Relaxed surfaces of SrAl2Si3S10 (P4/mcc)

Miller indices refer to the conventional cell with roughly a = 7.5 Å, c = 28.4 Å. A slab's termination, or an adsorbate's site, needn't be the most stable one. Unless it was free, the lattice is the bulk crystal's, which may come from another functional.

A (100) slab (16 Al, 80 S, 24 Si and 8 Sr atoms), relaxed in r2SCAN+rVV10 with the first 46 atoms held:
128
Lattice="7.4631 0 0 0 28.464 0 0 0 29.0271" pbc="T T F"
Si 3.732 1.397 12.655
Sr 0 4.261 12.655
Al 3.732 4.253 12.655
Si 3.732 7.116 12.655
Sr 0 9.971 12.655
Al 3.732 9.979 12.655
Si 3.732 12.835 12.655
Si 3.732 15.629 12.655
Sr 0 18.493 12.655
Al 3.732 18.485 12.655
Si 3.732 21.348 12.655
Sr 0 24.203 12.655
Al 3.732 24.211 12.655
Si 3.732 27.067 12.655
S 2.508 2.747 13.784
S 4.916 5.757 13.82
S 2.547 8.475 13.82
S 4.955 11.485 13.784
S 4.955 16.979 13.784
S 2.547 19.989 13.82
S 4.916 22.707 13.82
S 2.508 25.717 13.784
S 4.801 0 13.864
S 2.663 14.232 13.864
S 6.334 2.747 15.163
S 1.165 5.757 15.202
S 6.298 8.475 15.202
S 1.129 11.485 15.163
S 1.129 16.979 15.163
S 6.298 19.989 15.202
S 1.165 22.707 15.202
S 6.334 25.717 15.163
S 1.209 0 15.317
S 6.254 14.232 15.317
Si 0 1.397 16.386
Al 0 4.253 16.386
Si 0 7.116 16.386
Al 0 9.979 16.386
Si 0 12.835 16.386
Si 0 15.629 16.386
Al 0 18.485 16.386
Si 0 21.348 16.386
Al 0 24.211 16.386
Si 0 27.067 16.386
S 6.254 0 17.456
S 1.209 14.232 17.456
S 6.461 2.683 7.802
S 1.002 11.549 7.802
S 1.002 16.915 7.802
S 6.461 25.781 7.802
S 1.257 5.872 7.927
S 6.206 8.36 7.927
S 6.206 20.104 7.927
S 1.257 22.592 7.927
S 1.338 0 8.057
S 6.125 14.232 8.057
Al 0.096 4.264 8.919
Al 7.367 9.968 8.919
Al 7.367 18.496 8.919
Al 0.096 24.2 8.919
Si 0.085 1.41 9.062
Si 0 7.116 9.073
Si 7.379 12.822 9.062
Si 7.379 15.642 9.062
Si 0 21.348 9.073
Si 0.085 27.054 9.062
S 6.394 0 10.2
S 1.069 14.232 10.2
S 1.209 2.795 10.282
S 6.347 5.675 10.252
S 1.116 8.557 10.252
S 6.254 11.437 10.282
S 6.254 17.027 10.282
S 1.116 19.907 10.252
S 6.347 22.789 10.252
S 1.209 25.669 10.282
S 2.636 0 11.491
S 2.529 5.766 11.539
S 4.934 8.466 11.539
S 4.828 14.232 11.491
S 4.934 19.998 11.539
S 2.529 22.698 11.539
S 4.974 2.741 11.576
S 2.489 11.491 11.576
S 2.489 16.973 11.576
S 4.974 25.723 11.576
S 6.3 5.759 17.624
S 1.163 8.473 17.624
S 1.163 19.991 17.624
S 6.3 22.705 17.624
S 1.108 2.748 17.677
S 6.355 11.484 17.677
S 6.355 16.98 17.677
S 1.108 25.716 17.677
S 2.541 5.757 19.144
S 4.922 8.475 19.144
S 4.922 19.989 19.144
S 2.541 22.707 19.144
S 2.48 0 19.212
S 4.984 14.232 19.212
S 4.881 2.642 19.354
S 2.583 11.59 19.354
S 2.583 16.874 19.354
S 4.881 25.822 19.354
Sr 7.409 4.255 19.91
Sr 0.055 9.977 19.91
Sr 0.055 18.487 19.91
Sr 7.409 24.209 19.91
Al 3.677 4.25 20.345
Si 3.732 7.116 20.289
Al 3.786 9.982 20.345
Al 3.786 18.482 20.345
Si 3.732 21.348 20.289
Al 3.677 24.214 20.345
Si 3.526 1.388 20.441
Si 3.937 12.844 20.441
Si 3.937 15.62 20.441
Si 3.526 27.076 20.441
S 2.31 2.837 21.468
S 4.949 5.76 21.453
S 2.514 8.472 21.453
S 5.154 11.395 21.468
S 5.154 17.069 21.468
S 2.514 19.992 21.453
S 4.949 22.704 21.453
S 2.31 25.627 21.468
S 4.48 0 21.765
S 2.983 14.232 21.765

A (110) slab (16 Al, 80 S, 24 Si and 8 Sr atoms), relaxed in r2SCAN+rVV10 with the first 24 atoms held:
128
Lattice="10.5545 0 0 0 28.464 0 0 0 25.9545" pbc="T T F"
S 2.54 0 11.949
S 8.015 14.232 11.949
S 7.849 2.747 12.002
S 2.652 5.757 12
S 7.902 8.475 12
S 2.705 11.485 12.002
S 2.705 16.979 12.002
S 7.902 19.989 12
S 2.652 22.707 12
S 7.849 25.717 12.002
Sr 5.277 4.261 12.977
Sr 5.277 9.971 12.977
Sr 5.277 18.493 12.977
Sr 5.277 24.203 12.977
S 8.015 0 14.005
S 2.705 2.747 13.953
S 7.902 5.757 13.955
S 2.652 8.475 13.955
S 7.849 11.485 13.953
S 2.54 14.232 14.005
S 7.849 16.979 13.953
S 2.652 19.989 13.955
S 7.902 22.707 13.955
S 2.705 25.717 13.953
Sr 0.002 9.632 8.216
Sr 0.002 18.832 8.216
S 2.754 0 8.743
S 7.891 2.681 8.659
S 2.651 5.897 8.657
S 7.906 8.444 8.672
S 2.419 11.444 8.673
S 7.757 14.232 8.711
S 2.419 17.02 8.673
S 7.906 20.02 8.672
S 2.651 22.567 8.657
S 7.891 25.783 8.659
S 4.142 14.232 10.102
S 0.965 2.737 10.189
Al 2.56 4.272 10.243
S 9.499 11.474 10.233
S 9.499 16.99 10.233
Al 2.56 24.192 10.243
S 0.965 25.727 10.189
Si 2.613 1.418 10.34
Si 7.827 1.391 10.323
Al 7.975 4.197 10.265
S 6.266 5.725 10.349
S 9.583 5.77 10.309
S 4.362 8.518 10.344
Al 7.818 9.947 10.348
Si 2.551 12.823 10.346
Si 7.848 12.844 10.34
Si 2.551 15.641 10.346
Si 7.848 15.62 10.34
Al 7.818 18.518 10.348
S 4.362 19.946 10.344
S 6.266 22.739 10.349
S 9.583 22.694 10.309
Al 7.975 24.267 10.265
Si 2.613 27.046 10.34
Si 7.827 27.073 10.323
S 6.208 0 10.353
S 9.44 0 10.433
S 4.268 2.802 10.408
Si 7.927 7.04 10.388
Si 2.736 7.09 10.367
Al 2.686 9.972 10.39
S 6.191 11.498 10.36
S 6.191 16.966 10.36
Al 2.686 18.492 10.39
Si 2.736 21.374 10.367
Si 7.927 21.424 10.388
S 4.268 25.662 10.408
S 0.948 14.232 10.477
S 1.048 8.464 10.555
S 1.048 20 10.555
S 1.048 5.768 15.399
S 1.048 22.696 15.399
S 0.948 0 15.477
S 4.268 11.43 15.547
S 9.44 14.232 15.521
S 4.268 17.034 15.547
Si 2.551 1.409 15.608
Si 7.848 1.388 15.615
S 6.191 2.734 15.595
Al 2.686 4.26 15.565
Al 7.818 4.286 15.607
S 4.362 5.714 15.611
Si 2.736 7.142 15.587
Si 7.927 7.192 15.566
S 6.266 8.507 15.606
S 9.583 8.462 15.646
Si 2.613 12.814 15.615
Si 7.827 12.841 15.631
S 6.208 14.232 15.602
Si 7.827 15.623 15.631
Si 2.613 15.65 15.615
S 6.266 19.957 15.606
S 9.583 20.002 15.646
Si 2.736 21.322 15.587
Si 7.927 21.272 15.566
S 4.362 22.75 15.611
Al 2.686 24.204 15.565
Al 7.818 24.179 15.607
S 6.191 25.73 15.595
Si 2.551 27.055 15.608
Si 7.848 27.076 15.615
S 9.499 2.758 15.721
Al 2.56 9.96 15.711
Al 7.975 10.035 15.69
Al 7.975 18.429 15.69
Al 2.56 18.504 15.711
S 9.499 25.706 15.721
S 0.965 11.495 15.766
S 0.965 16.969 15.766
S 4.142 0 15.852
S 7.757 0 17.244
S 2.754 14.232 17.211
S 2.419 2.788 17.282
S 7.906 5.788 17.282
S 2.651 8.335 17.297
S 7.891 11.551 17.295
S 7.891 16.913 17.295
S 2.651 20.129 17.297
S 7.906 22.676 17.282
S 2.419 25.676 17.282
Sr 0.002 4.6 17.738
Sr 0.002 23.864 17.738

A (102) slab (16 Al, 80 S, 24 Si and 8 Sr atoms), relaxed in r2SCAN+rVV10 with the first 48 atoms held:
128
Lattice="7.4631 0 0 0 32.1402 0 0 0 28.7609" pbc="T T F"
Sr 0 5.365 12.055
Al 3.732 5.372 12.058
Sr 0 21.435 12.055
Al 3.732 21.442 12.058
S 1.165 0.45 12.354
S 2.547 3.498 12.391
S 6.298 16.52 12.354
S 4.916 19.568 12.391
Al 0 14.638 12.704
Al 0 30.708 12.704
S 4.801 9.7 12.963
S 2.663 25.77 12.963
S 6.334 12.736 13.088
S 1.129 28.806 13.088
Si 3.732 7.901 13.385
Si 3.732 23.971 13.385
S 6.298 2.856 13.616
S 1.165 18.926 13.616
S 4.955 6.181 13.757
S 2.508 22.251 13.757
Si 0 1.103 14.033
Si 0 17.173 14.033
S 2.508 12.095 14.31
S 4.955 28.165 14.31
S 1.165 15.42 14.451
S 6.298 31.49 14.451
Si 3.732 10.375 14.682
Si 3.732 26.445 14.682
S 1.129 5.541 14.979
S 6.334 21.611 14.979
S 2.663 8.577 15.104
S 4.801 24.647 15.104
Al 0 3.639 15.363
Al 0 19.709 15.363
S 1.165 1.756 15.713
S 4.916 14.778 15.675
S 6.298 17.826 15.713
S 2.547 30.848 15.675
Sr 0 12.912 16.012
Al 3.732 12.905 16.009
Sr 0 28.982 16.012
Al 3.732 28.975 16.009
S 4.955 11.047 16.309
S 2.508 27.117 16.309
S 6.254 7.902 16.391
S 1.209 23.972 16.391
Si 0 6.168 16.69
Si 0 22.238 16.69
S 2.832 12.142 7.546
S 4.631 28.212 7.546
S 2.254 15.74 7.686
S 5.209 31.811 7.686
Si 3.256 13.924 8.165
Si 4.207 29.995 8.165
S 1.111 9.015 8.326
S 6.352 25.085 8.326
S 2.522 2.197 9.007
S 4.941 18.267 9.007
Al 0.406 7.09 9.121
Al 7.058 23.16 9.121
Al 3.797 0.399 9.305
S 0.916 5.074 9.265
Al 3.666 16.469 9.305
S 6.547 21.144 9.265
S 4.832 14.547 9.435
S 2.631 30.618 9.435
Sr 0.053 0.44 9.603
Sr 7.41 16.51 9.603
S 6.206 11.385 9.736
S 1.257 27.455 9.736
Si 0.005 9.67 10.012
Si 7.458 25.74 10.012
S 4.876 4.598 10.273
S 2.587 20.669 10.273
S 6.355 7.924 10.552
S 1.109 23.994 10.552
Si 3.686 2.907 10.696
Si 3.777 18.978 10.696
S 1.035 13.926 10.844
S 6.428 29.996 10.844
S 4.912 1.155 11.079
S 2.551 17.225 11.079
Si 7.412 12.113 11.325
Si 0.051 28.183 11.325
S 1.233 10.456 11.595
S 6.23 26.526 11.595
S 2.513 7.23 11.768
S 4.95 23.3 11.768
S 4.886 1.15 16.924
S 2.577 17.22 16.924
S 6.358 4.38 17.167
S 1.105 20.45 17.167
Si 3.737 15.466 17.331
Si 3.727 31.536 17.331
S 1.152 10.406 17.53
S 6.311 26.476 17.53
S 2.536 13.737 17.731
S 4.927 29.807 17.731
Si 7.451 8.652 18.014
Si 0.013 24.722 18.014
S 1.207 6.905 18.278
S 6.256 22.975 18.278
S 2.514 3.725 18.525
S 4.949 19.796 18.525
Sr 0.008 1.74 18.563
Sr 7.456 17.81 18.563
Al 3.775 1.869 18.741
Al 3.688 17.939 18.741
S 6.43 13.064 18.877
S 1.033 29.134 18.877
S 2.579 0.003 19.036
S 4.884 16.073 19.036
Al 0.104 11.111 19.4
Al 7.359 27.181 19.4
Si 4.051 4.478 19.783
S 6.427 9.259 19.761
Si 3.412 20.548 19.783
S 1.037 25.329 19.761
Si 0.514 13.803 20.082
Si 6.949 29.873 20.082
S 5.106 2.728 20.347
S 4.41 6.302 20.316
S 2.358 18.798 20.347
S 3.053 22.372 20.316
S 0.915 15.711 20.489
S 6.548 31.781 20.489
S 1.37 12.161 20.974
S 6.093 28.231 20.974

A (114) slab (24 Al, 120 S, 36 Si and 12 Sr atoms), relaxed in r2SCAN+rVV10:
192
Lattice="10.5545 0 0 0 35.4371 0 0 0 28.9753" pbc="T T F"
S 1.059 15.063 7.594
S 9.496 32.781 7.594
S 8.29 1.2 7.989
S 2.264 18.919 7.989
Al 1.939 16.764 8.382
Al 8.615 34.483 8.382
S 6.607 7.308 8.477
S 3.947 25.026 8.477
S 7.567 10.771 8.971
S 2.988 28.489 8.971
S 7.92 14.036 9.125
S 2.634 31.754 9.125
Al 7.591 16.088 9.242
Al 2.963 33.807 9.242
S 9.289 17.551 9.417
S 1.266 35.27 9.417
S 2.668 6.466 9.59
Si 7.271 8.804 9.59
S 7.887 24.185 9.59
Si 3.283 26.523 9.59
S 2.901 3.004 9.695
S 5.984 17.512 9.708
S 7.654 20.722 9.695
S 4.57 35.231 9.708
Sr 5.317 5.048 10.048
Sr 5.237 22.766 10.048
Si 8.136 1.158 10.094
Si 2.419 18.876 10.094
Si 2.678 8.354 10.169
Si 7.877 26.073 10.169
Si 2.876 0.925 10.293
Sr 10.53 14.658 10.253
Si 7.678 18.644 10.293
Sr 0.024 32.377 10.253
S 4.261 9.676 10.448
S 2.621 12.872 10.429
S 6.294 27.394 10.448
S 7.933 30.59 10.429
S 1.036 9.594 10.491
S 9.518 27.313 10.491
S 2.464 16.81 10.575
S 8.09 34.529 10.575
S 6.445 2.282 10.839
S 4.11 20.001 10.839
S 9.766 2.19 11.074
Si 7.814 11.023 11.116
S 0.789 19.909 11.074
Si 2.74 28.742 11.116
Si 2.623 10.918 11.188
Si 7.931 28.636 11.188
S 7.956 5.583 11.523
S 2.599 23.301 11.523
S 7.804 8.897 11.601
S 2.751 26.615 11.601
S 9.537 12.007 11.84
S 1.018 29.726 11.84
Al 2.692 3.274 11.909
Al 8.069 3.366 11.908
Al 7.862 20.993 11.909
Al 2.485 21.084 11.908
S 6.202 12.069 12.005
S 4.353 29.787 12.005
S 2.707 1.12 12.445
S 7.847 18.838 12.445
S 7.957 15.504 12.47
S 2.597 33.222 12.47
Al 2.646 13.314 12.662
Al 7.908 31.032 12.662
Al 7.931 13.311 12.79
Al 2.624 31.029 12.79
S 1.014 4.459 12.855
S 4.334 4.528 12.853
S 6.22 22.246 12.853
S 9.54 22.177 12.855
S 2.581 7.648 13.199
S 7.973 25.367 13.199
S 2.634 11.126 13.29
S 7.921 28.845 13.29
S 4.314 14.513 13.547
S 0.993 14.578 13.462
S 6.241 32.232 13.547
S 9.561 32.297 13.462
Si 2.646 5.558 13.641
Si 7.909 23.276 13.641
Si 7.955 5.595 13.658
Si 2.6 23.313 13.658
S 2.666 17.714 13.93
S 7.889 35.432 13.93
Sr 0.038 1.571 13.975
Sr 10.517 19.289 13.975
S 8.036 3.522 14.151
S 2.518 21.241 14.151
S 9.528 6.806 14.438
Si 2.647 15.608 14.366
S 1.026 24.524 14.438
Si 7.908 33.327 14.366
S 6.303 6.627 14.537
S 4.251 24.346 14.537
Si 7.924 15.543 14.609
Si 2.63 33.262 14.609
S 7.795 9.91 14.825
S 2.759 27.629 14.825
Sr 5.239 11.862 15.001
S 7.943 13.437 15.045
Sr 5.315 29.58 15.001
S 2.611 31.156 15.045
Si 7.877 7.838 15.318
Si 2.632 7.875 15.334
Si 2.678 25.557 15.318
Si 7.923 25.594 15.334
S 9.591 16.638 15.429
S 0.963 34.357 15.429
S 6.27 16.573 15.514
S 4.284 34.292 15.514
S 2.643 2.306 15.686
S 7.911 20.025 15.686
S 2.696 5.784 15.777
S 7.859 23.503 15.777
S 0.943 8.905 16.122
S 4.263 8.974 16.121
S 9.612 26.623 16.122
S 6.292 26.692 16.121
Al 7.901 0.122 16.185
Al 2.653 17.84 16.185
Al 2.631 0.119 16.314
Al 7.923 17.838 16.314
S 2.57 12.313 16.53
S 2.68 15.647 16.506
S 7.984 30.031 16.53
S 7.874 33.366 16.506
S 9.63 1.364 16.97
S 0.924 19.082 16.97
S 6.295 1.425 17.136
Al 7.763 10.067 17.068
Al 2.585 10.158 17.066
S 4.259 19.144 17.136
Al 2.792 27.785 17.068
Al 7.97 27.877 17.066
S 8.028 4.536 17.374
S 2.526 22.254 17.374
S 7.876 7.85 17.452
S 2.679 25.568 17.452
Si 2.654 2.515 17.787
Si 7.9 20.233 17.787
Si 8.018 2.409 17.86
S 6.066 11.242 17.902
Si 2.537 20.128 17.86
S 4.488 28.961 17.902
S 9.387 11.151 18.136
S 1.167 28.869 18.136
S 7.742 14.341 18.401
S 2.813 32.059 18.401
S 2.656 0.561 18.546
S 1.017 3.757 18.527
S 4.241 3.838 18.484
S 7.899 18.279 18.546
S 9.538 21.475 18.527
S 6.313 21.557 18.484
Si 2.401 12.507 18.682
Sr 5.253 16.493 18.722
Si 8.153 30.226 18.682
Sr 5.301 34.211 18.722
Si 2.599 5.078 18.806
Si 7.955 22.797 18.806
Sr 10.515 8.385 18.927
Si 7.696 12.275 18.881
Sr 0.04 26.103 18.927
Si 2.858 29.993 18.881
S 2.376 10.429 19.28
S 0.707 13.639 19.267
S 8.178 28.148 19.28
S 9.847 31.358 19.267
Si 8.561 4.628 19.385
S 2.61 6.966 19.386
Si 1.994 22.347 19.385
S 7.945 24.685 19.386
S 4.012 13.6 19.558
S 6.543 31.318 19.558
Al 2.314 15.063 19.733
Al 8.24 32.782 19.733
S 2.643 17.115 19.85
S 7.911 34.834 19.85
S 8.265 2.662 20.004
S 2.289 20.38 20.004
S 9.224 6.125 20.498
S 1.33 23.843 20.498
Al 7.216 14.387 20.593
Al 3.338 32.105 20.593
S 7.542 12.232 20.987
S 3.013 29.951 20.987
S 6.336 16.089 21.381
S 4.219 33.807 21.381

A (210) slab (32 Al, 160 S, 48 Si and 16 Sr atoms), relaxed in r2SCAN+rVV10 with the first 128 atoms held:
256
Lattice="16.6881 0 0 0 28.464 0 0 0 30.3495" pbc="T T F"
S 5.178 14.232 12.103
S 5.076 2.747 12.244
S 5.095 8.475 12.194
S 5.095 19.989 12.194
S 5.076 25.717 12.244
S 1.065 14.232 12.535
S 1.206 2.747 12.637
S 1.156 8.475 12.618
S 1.156 19.989 12.618
S 1.206 25.717 12.637
Si 6.675 1.397 12.706
Al 6.675 4.253 12.706
Si 6.675 7.116 12.706
Al 6.675 9.979 12.706
Si 6.675 12.835 12.706
Si 6.675 15.629 12.706
Al 6.675 18.485 12.706
Si 6.675 21.348 12.706
Al 6.675 24.211 12.706
Si 6.675 27.067 12.706
S 12.144 2.747 12.776
S 12.194 8.475 12.795
S 12.194 19.989 12.795
S 12.144 25.717 12.776
S 12.285 14.232 12.878
S 8.274 2.747 13.169
S 8.256 8.475 13.219
S 8.256 19.989 13.219
S 8.274 25.717 13.169
S 8.172 14.232 13.31
S 10.11 5.757 13.837
S 10.125 11.485 13.786
S 10.125 16.979 13.786
S 10.11 22.707 13.837
S 10.122 0 13.96
S 6.26 0 14.266
S 6.137 5.757 14.278
S 6.086 11.485 14.263
S 6.086 16.979 14.263
S 6.137 22.707 14.278
Si 11.682 1.397 14.375
Sr 3.338 4.261 14.375
Al 11.682 4.253 14.375
Si 11.682 7.116 14.375
Sr 3.338 9.971 14.375
Al 11.682 9.979 14.375
Si 11.682 12.835 14.375
Si 11.682 15.629 14.375
Sr 3.338 18.493 14.375
Al 11.682 18.485 14.375
Si 11.682 21.348 14.375
Sr 3.338 24.203 14.375
Al 11.682 24.211 14.375
Si 11.682 27.067 14.375
S 0.415 0 14.485
S 0.538 5.757 14.472
S 0.589 11.485 14.487
S 0.589 16.979 14.487
S 0.538 22.707 14.472
S 13.241 0 14.791
S 13.253 5.757 14.914
S 13.253 22.707 14.914
S 13.238 11.485 14.965
S 13.238 16.979 14.965
S 15.191 14.232 15.441
S 15.108 8.475 15.532
S 15.108 19.989 15.532
S 15.089 2.747 15.582
S 15.089 25.717 15.582
S 11.078 14.232 15.872
Si 0 1.397 16.044
S 11.219 2.747 15.974
Al 0 4.253 16.044
Si 0 7.116 16.044
S 11.169 8.475 15.956
Al 0 9.979 16.044
Si 0 12.835 16.044
Si 0 15.629 16.044
Al 0 18.485 16.044
S 11.169 19.989 15.956
Si 0 21.348 16.044
Al 0 24.211 16.044
S 11.219 25.717 15.974
Si 0 27.067 16.044
S 5.469 2.747 16.114
S 5.519 8.475 16.133
S 5.519 19.989 16.133
S 5.469 25.717 16.114
S 5.61 14.232 16.216
S 1.599 2.747 16.507
S 1.599 25.717 16.507
S 1.58 8.475 16.556
S 1.497 14.232 16.647
S 1.58 19.989 16.556
S 3.45 11.485 17.123
S 3.45 16.979 17.123
S 3.435 5.757 17.175
S 3.435 22.707 17.175
S 3.447 0 17.297
S 16.273 0 17.604
S 16.15 5.757 17.616
S 16.099 11.485 17.601
S 16.099 16.979 17.601
S 16.15 22.707 17.616
Si 5.006 1.397 17.713
Al 5.006 4.253 17.713
Sr 13.35 4.261 17.713
Si 5.006 7.116 17.713
Al 5.006 9.979 17.713
Sr 13.35 9.971 17.713
Si 5.006 12.835 17.713
Si 5.006 15.629 17.713
Al 5.006 18.485 17.713
Sr 13.35 18.493 17.713
Si 5.006 21.348 17.713
Al 5.006 24.211 17.713
Sr 13.35 24.203 17.713
Si 5.006 27.067 17.713
S 10.428 0 17.822
S 10.551 5.757 17.81
S 10.602 11.485 17.825
S 10.602 16.979 17.825
S 10.551 22.707 17.81
S 6.566 0 18.128
S 6.578 5.757 18.251
S 6.563 11.485 18.302
S 6.563 16.979 18.302
S 6.578 22.707 18.251
S 12.959 28.46 7.501
S 13.421 5.965 7.589
S 13.877 17.133 7.643
S 13.848 11.351 7.666
S 13.605 22.663 7.719
Sr 16.469 18.741 8.055
Sr 16.347 24.044 8.127
Sr 16.391 9.688 8.226
S 11.832 14.253 8.262
S 11.273 2.893 8.757
S 11.482 20.018 8.831
S 11.226 25.62 8.82
S 11.35 8.538 8.882
Si 12.83 1.455 9.105
Al 13.076 4.281 9.057
Si 13.231 12.854 9.083
Si 13.246 15.637 9.072
Si 12.748 27.127 9.13
Al 12.952 24.247 9.228
S 14.553 2.64 9.295
Si 12.939 7.108 9.281
Al 13.006 9.996 9.306
Al 13.09 18.499 9.283
S 1.845 2.692 9.353
S 2.045 8.449 9.411
S 2.069 20.027 9.409
Si 13.068 21.371 9.355
S 1.788 25.689 9.353
S 2.168 14.228 9.477
S 14.481 25.862 9.47
S 14.739 14.242 9.683
S 14.621 20.01 9.942
S 14.497 8.464 9.953
S 0.078 16.989 10.42
S 16.63 5.806 10.528
S 0.073 11.48 10.466
S 12.437 0.049 10.693
S 16.615 0.004 10.719
S 12.467 11.672 10.678
S 12.504 16.853 10.663
S 16.651 22.668 10.651
S 12.603 5.679 10.8
Al 1.485 4.22 10.939
S 12.612 22.765 10.882
Si 1.549 1.42 10.998
Si 1.654 12.841 11.032
Si 1.646 15.616 11.023
Si 1.498 27.093 11.028
S 7.108 -0.002 11.132
S 7.264 5.774 11.115
Si 1.547 7.046 11.062
Al 1.673 9.95 11.061
S 7.298 11.48 11.124
S 7.305 16.985 11.123
Al 1.656 18.492 11.052
Si 1.623 21.355 11.067
S 7.262 22.691 11.103
Al 1.578 24.225 11.063
Sr 10.007 4.211 11.263
Sr 9.965 9.958 11.314
Sr 9.975 18.505 11.321
Sr 9.957 24.237 11.322
S 3.12 28.427 11.266
S 3.148 5.704 11.429
S 3.206 22.726 11.408
S 3.232 11.494 11.5
S 3.223 16.972 11.492
S 8.422 8.472 18.817
S 8.587 14.237 18.785
S 8.491 19.987 18.821
S 8.499 2.74 18.973
S 8.42 25.717 18.99
S 4.451 8.411 19.246
S 4.344 14.225 19.18
S 4.395 20.019 19.213
S 4.592 2.762 19.339
S 15.543 2.779 19.291
Si 9.992 7.19 19.336
S 15.574 25.662 19.297
S 4.505 25.764 19.254
Si 10.113 1.348 19.424
Al 10.115 4.274 19.421
S 15.485 8.545 19.355
Al 9.93 10.027 19.435
Si 10.069 12.842 19.422
S 15.521 14.219 19.447
Si 10.082 15.634 19.419
Al 9.971 18.458 19.445
S 15.531 19.889 19.355
Si 10.059 21.296 19.378
Si 10.028 26.996 19.376
Al 9.958 24.14 19.471
S 11.657 19.929 19.824
S 11.628 25.675 19.826
S 11.68 2.742 19.862
S 11.561 8.492 19.894
S 11.617 14.225 19.896
S 13.506 5.671 20.397
S 13.441 11.435 20.418
S 13.462 17.008 20.427
S 13.547 22.763 20.398
S 13.588 28.44 20.452
Sr 6.864 4.321 20.737
Si 15.131 1.393 20.899
S 9.444 5.787 20.944
Si 15.044 7.111 20.915
Si 15.079 21.336 20.901
Si 15.147 27.034 20.902
Al 15.187 4.254 21.003
S 9.462 11.55 20.965
Si 15.001 12.804 20.976
Si 15.011 15.636 20.981
S 9.51 16.911 20.976
S 9.586 22.575 20.99
Al 15.22 24.178 21.006
S 9.684 28.44 20.964
Al 15.038 9.963 21.093
Al 15.07 18.476 21.087
S 0.032 28.46 21.208
S 0.002 5.853 21.346
S 0.045 22.579 21.344
S 16.554 11.525 21.585
S 16.575 16.901 21.588
S 14.775 2.678 22.522
S 14.494 8.352 22.524
S 14.384 14.217 22.457
S 14.529 20.092 22.519
S 14.807 25.756 22.527
